Relaxed structures: Cd4FeOSe4

In Cd4FeOSe4, a fraction x of the Se atoms was replaced by Te. Every composition used one cell of 10 atoms with 4 of these sites, and the atoms and the lattice relaxed.

Cd4FeOSe4 (I-4), spin-polarized, relaxed in PBEsol (VASP):
{"group": "I-4", "cell": {"a": 9.091, "c": 5.817}, "sites": [["Cd", "8g", 0.0863, 0.3177, 0.5379], ["Fe", "2a", 0, 0, 0], ["O", "2d", 0, 0.5, 0.75], ["Se", "8g", 0.093, 0.8039, 0.2309]]}

Cd4FeOTeSe3 (P1), spin-polarized, relaxed in PBEsol (VASP):
10
Lattice="-4.6293 4.6088 2.9709 4.61 -4.5985 2.9246 4.615 4.5842 -2.9547" pbc="T T T"
Te 2.813 5.425 -1.593
Cd 5.336 1.718 -0.301
Cd 1.608 3.749 0.319
Se 1.821 -0.832 1.358
O -0.05 4.614 1.49
Se 3.734 2.759 1.56
Cd -0.783 2.996 2.815
Cd 2.913 0.803 3.162
Se 0.88 1.806 4.535
Fe 0.08 -0.052 5.795

Cd4FeOTe2Se2 (C2), spin-polarized, relaxed in PBEsol (VASP):
{"group": "C2", "cell": {"a": 13.165, "b": 5.974, "c": 9.304, "beta": 134.71}, "sites": [["Cd", "4c", 0.0756, 0.5339, 0.3957], ["Cd", "4c", 0.1761, 0.9473, 0.7686], ["Fe", "2a", 0, 0.0348, 0], ["O", "2b", 0, 0.7475, 0.5], ["Se", "4c", 0.0986, 0.2333, 0.8993], ["Te", "4c", 0.1959, 0.7694, 0.2847]]}

Cd4FeOTe3Se (P1), spin-polarized, relaxed in PBEsol (VASP):
10
Lattice="-4.7294 4.7343 3.0462 4.7125 -4.724 3.0035 4.735 4.7295 -3.0299" pbc="T T T"
Te 2.861 5.638 -1.618
Cd 5.529 1.72 -0.393
Fe 0.108 -0.064 0.106
Cd 1.634 3.961 0.307
Se 1.9 -0.908 1.419
O -0.041 4.752 1.514
Te 3.87 2.852 1.601
Cd -0.863 3.138 2.789
Cd 3.009 0.738 3.227
Te 0.863 1.866 4.648

Cd4FeOTe4 (I-4), spin-polarized, relaxed in PBEsol (VASP):
{"group": "I-4", "cell": {"a": 9.578, "c": 6.131}, "sites": [["Cd", "8g", 0.0832, 0.3262, 0.55], ["Fe", "2a", 0, 0, 0], ["O", "2d", 0, 0.5, 0.75], ["Te", "8g", 0.0938, 0.8004, 0.2346]]}
